Relaxed crystal structures

Na4LiI5 (Immm), relaxed in r2SCAN+rVV10:
{"group": "Immm", "cell": {"a": 4.448, "b": 6.339, "c": 22.375}, "sites": [["Na", "4i", 0, 0, 0.1968], ["Na", "4i", 0, 0, 0.4007], ["Li", "2a", 0, 0, 0], ["I", "2d", 0.5, 0, 0.5], ["I", "4j", 0.5, 0, 0.0935], ["I", "4j", 0.5, 0, 0.2992]]}

LiAgPdI6 (C2), relaxed in r2SCAN+rVV10:
{"group": "C2", "cell": {"a": 7.177, "b": 12.244, "c": 6.928, "beta": 109.69}, "sites": [["Pd", "2a", 0, 0, 0], ["Li", "2a", 0, 0.3328, 0], ["Ag", "2a", 0, 0.6658, 0], ["I", "4c", 0.7702, 0.995, 0.2384], ["I", "4c", 0.2258, 0.1571, 0.25], ["I", "4c", 0.2373, 0.8474, 0.2498]]}

LiCuPtI6 (C2), relaxed in r2SCAN+rVV10:
{"group": "C2", "cell": {"a": 7.019, "b": 12.016, "c": 6.946, "beta": 109.22}, "sites": [["Pt", "2a", 0, 0, 0], ["Li", "2a", 0, 0.3331, 0], ["Cu", "2a", 0, 0.6616, 0], ["I", "4c", 0.7615, 0.0039, 0.2344], ["I", "4c", 0.2394, 0.156, 0.2417], ["I", "4c", 0.2263, 0.8395, 0.2402]]}

LiAgPdI6 (C2/c), relaxed in r2SCAN+rVV10:
{"group": "C2/c", "cell": {"a": 7.102, "b": 12.386, "c": 13.309, "beta": 102.01}, "sites": [["Pd", "4e", 0, 0.0741, 0.25], ["Li", "4e", 0, 0.4072, 0.25], ["Ag", "4e", 0, 0.7395, 0.25], ["I", "8f", 0.3562, 0.0691, 0.3758], ["I", "8f", 0.8985, 0.2297, 0.3739], ["I", "8f", 0.8858, 0.9232, 0.37]]}
